Relaxed structures from a DFT study of these cases:
- dicarbonyl(methylcyclopentadienyl)(nitrosyl)molybdenum adsorbed on a full inhibitor layer of bis(dimethylamino)dimethylsilane (bound by SiMe2(NMe2)2 → SiC4H12N* + C2H6N*; 1.1 per nm²) on bare TiN(100)
- the reaction Mo(MeCp)(CO)2(NO) → O* + C8H7MoNO2* (Mo(MeCp)(CO)2(NO) = dicarbonyl(methylcyclopentadienyl)(nitrosyl)molybdenum) at a full inhibitor layer of bis(dimethylamino)dimethylsilane (bound by SiMe2(NMe2)2 → SiC4H12N* + C2H6N*; 1.1 per nm²) on bare TiN(100)
- the reaction Mo(MeCp)(CO)2(NO) → Mo(MeCp)(CO)2(NO)* (between the inhibitors; Mo(MeCp)(CO)2(NO) = dicarbonyl(methylcyclopentadienyl)(nitrosyl)molybdenum) at a full inhibitor layer of bis(dimethylamino)dimethylsilane (bound by SiMe2(NMe2)2 → SiC4H12N* + C2H6N*; 1.1 per nm²) on bare TiN(100)
- dicarbonyl(methylcyclopentadienyl)(nitrosyl)molybdenum adsorbed on a full inhibitor layer of bis(dimethylamino)dimethylsilane (bound by SiMe2(NMe2)2 → SiC4H12N* + C2H6N*; 1.1 per nm²), less one molecule per cell, on bare TiN(100)
- the reaction Mo(MeCp)(CO)2(NO) → O* + C8H7MoNO2* (Mo(MeCp)(CO)2(NO) = dicarbonyl(methylcyclopentadienyl)(nitrosyl)molybdenum) at a full inhibitor layer of bis(dimethylamino)dimethylsilane (bound by SiMe2(NMe2)2 → SiC4H12N* + C2H6N*; 1.1 per nm²), less one molecule per cell, on bare TiN(100)

They can include metastable forms and reference structures, such as a clean host or a free molecule. Learned potentials proposed many of the starting structures, and made any amorphous part.

A slab (C14H25MoN83O3SiTi80), relaxed in r2SCAN+rVV10 with the first 80 atoms held:
207
Lattice="13.3585 0 0 0 13.3585 0 0 0 25" pbc="T T F"
N 0 0 6
N 6.679 0 6
Ti 4.676 0.668 6
Ti 11.355 0.668 6
N 2.672 1.336 6
N 9.351 1.336 6
Ti 0.668 2.004 6
Ti 7.347 2.004 6
N 5.343 2.672 6
N 12.023 2.672 6
Ti 3.34 3.34 6
Ti 10.019 3.34 6
N 1.336 4.008 6
N 8.015 4.008 6
Ti 6.011 4.676 6
Ti 12.691 4.676 6
N 4.008 5.343 6
N 10.687 5.343 6
Ti 2.004 6.011 6
Ti 8.683 6.011 6
N 0 6.679 6
N 6.679 6.679 6
Ti 4.676 7.347 6
Ti 11.355 7.347 6
N 2.672 8.015 6
N 9.351 8.015 6
Ti 0.668 8.683 6
Ti 7.347 8.683 6
N 5.343 9.351 6
N 12.023 9.351 6
Ti 3.34 10.019 6
Ti 10.019 10.019 6
N 1.336 10.687 6
N 8.015 10.687 6
Ti 6.011 11.355 6
Ti 12.691 11.355 6
N 4.008 12.023 6
N 10.687 12.023 6
Ti 2.004 12.691 6
Ti 8.683 12.691 6
Ti 0 0 8.112
Ti 6.679 0 8.112
N 4.676 0.668 8.112
N 11.355 0.668 8.112
Ti 2.672 1.336 8.112
Ti 9.351 1.336 8.112
N 0.668 2.004 8.112
N 7.347 2.004 8.112
Ti 5.343 2.672 8.112
Ti 12.023 2.672 8.112
N 3.34 3.34 8.112
N 10.019 3.34 8.112
Ti 1.336 4.008 8.112
Ti 8.015 4.008 8.112
N 6.011 4.676 8.112
N 12.691 4.676 8.112
Ti 4.008 5.343 8.112
Ti 10.687 5.343 8.112
N 2.004 6.011 8.112
N 8.683 6.011 8.112
Ti 0 6.679 8.112
Ti 6.679 6.679 8.112
N 4.676 7.347 8.112
N 11.355 7.347 8.112
Ti 2.672 8.015 8.112
Ti 9.351 8.015 8.112
N 0.668 8.683 8.112
N 7.347 8.683 8.112
Ti 5.343 9.351 8.112
Ti 12.023 9.351 8.112
N 3.34 10.019 8.112
N 10.019 10.019 8.112
Ti 1.336 10.687 8.112
Ti 8.015 10.687 8.112
N 6.011 11.355 8.112
N 12.691 11.355 8.112
Ti 4.008 12.023 8.112
Ti 10.687 12.023 8.112
N 2.004 12.691 8.112
N 8.683 12.691 8.112
Ti 4.695 0.665 10.232
Ti 11.355 0.661 10.209
N 2.677 1.33 10.239
N 9.354 1.334 10.23
Ti 0.673 2.013 10.217
Ti 7.336 1.982 10.23
N 5.344 2.668 10.233
N 12.021 2.674 10.232
Ti 3.343 3.333 10.22
Ti 10.012 3.334 10.208
N 1.336 4.014 10.233
N 8.018 4.018 10.239
Ti 6.009 4.667 10.231
Ti 12.69 4.684 10.215
N 10.686 5.349 10.238
N 4.012 5.357 10.235
Ti 2.01 6.013 10.216
Ti 8.703 6.067 10.214
N 6.682 6.679 10.239
Ti 4.692 7.385 10.206
Ti 11.325 7.381 10.24
N 2.662 8.019 10.238
N 9.345 8.021 10.221
Ti 0.632 8.707 10.243
Ti 7.357 8.685 10.24
N 12.02 9.353 10.234
Ti 3.36 10.014 10.229
N 8.025 10.683 10.247
Ti 5.996 11.34 10.237
Ti 12.668 11.328 10.237
N 4.007 12.023 10.239
Ti 2.004 12.676 10.227
Ti 8.68 12.69 10.242
N 6.682 13.344 10.24
N 13.355 13.35 10.239
N 13.354 6.687 10.252
N 5.352 9.352 10.258
Ti 10.041 9.967 10.261
N 1.332 10.684 10.26
N 10.682 12.01 10.266
Ti 13.35 0.005 12.223
Ti 2.587 1.366 12.225
Ti 9.37 1.356 12.221
Ti 12.031 2.675 12.223
Ti 5.359 2.768 12.236
Ti 1.339 4.02 12.224
Ti 8.028 3.999 12.219
Ti 10.683 5.343 12.223
Ti 3.988 5.352 12.22
Ti 0.021 6.658 12.24
Ti 6.675 6.663 12.227
Ti 2.671 8.023 12.23
Ti 8.019 10.663 12.233
Ti 3.98 11.941 12.234
N 11.364 0.689 12.348
N 8.677 5.987 12.332
N 4.67 7.324 12.321
N 11.344 7.278 12.311
N 7.325 8.681 12.349
N 3.338 10.019 12.344
Ti 1.311 10.717 12.312
N 6.011 11.351 12.348
N 12.698 11.392 12.322
Ti 10.685 12.058 12.326
Ti 6.804 13.346 12.311
N 0.667 2.013 12.393
N 7.352 2.015 12.364
N 3.337 3.344 12.381
N 10.022 3.344 12.378
N 6.015 4.685 12.398
N 12.69 4.679 12.383
N 2.005 6.015 12.385
N 0.688 8.662 12.353
N 9.985 10.025 12.35
N 2.005 12.712 12.354
N 8.7 12.687 12.382
Ti 12.009 9.29 12.504
Ti 5.338 9.327 12.591
N 4.666 0.677 12.677
Ti 9.319 7.984 12.863
Si 4.961 0.607 14.394
N 12.034 9.281 14.354
O 9.219 7.906 14.505
N 5.143 9.149 14.531
N 6.653 0.059 14.624
H 3.038 9.063 14.599
O 1.33 10.956 14.59
O 10.789 12.274 14.627
H 5.368 3.108 14.746
H 7.501 1.992 14.838
H 6.152 11.363 14.843
H 7.213 9.11 14.95
H 3.88 11.725 14.855
H 8.632 0.637 15.036
H 7.878 11.752 15.024
C 3.916 8.691 15.137
C 7.613 0.989 15.24
C 4.787 2.293 15.199
H 3.742 2.611 15.195
H 3.872 7.585 15.176
C 6.857 12.091 15.236
H 2.796 13.064 15.21
C 0.438 10.679 15.32
C 11.341 11.49 15.327
C 3.841 12.748 15.252
C 6.261 8.823 15.392
H 6.326 7.737 15.582
Mo 12.191 9.94 16.068
H 5.122 2.233 16.239
H 3.818 9.047 16.174
H 7.487 1.019 16.329
H 6.748 12.143 16.327
H 4.129 12.665 16.305
H 10.782 7.269 16.388
H 6.161 9.311 16.374
H 8.738 8.965 16.573
C 11.241 7.969 17.072
H 0.012 7.306 17.201
C 12.599 8.01 17.476
C 9.104 9.363 17.519
C 10.565 9.084 17.642
H 8.895 10.434 17.564
H 8.552 8.882 18.332
C 12.773 9.159 18.3
C 11.525 9.811 18.412
H 0.34 9.476 18.757
H 11.327 10.714 18.97
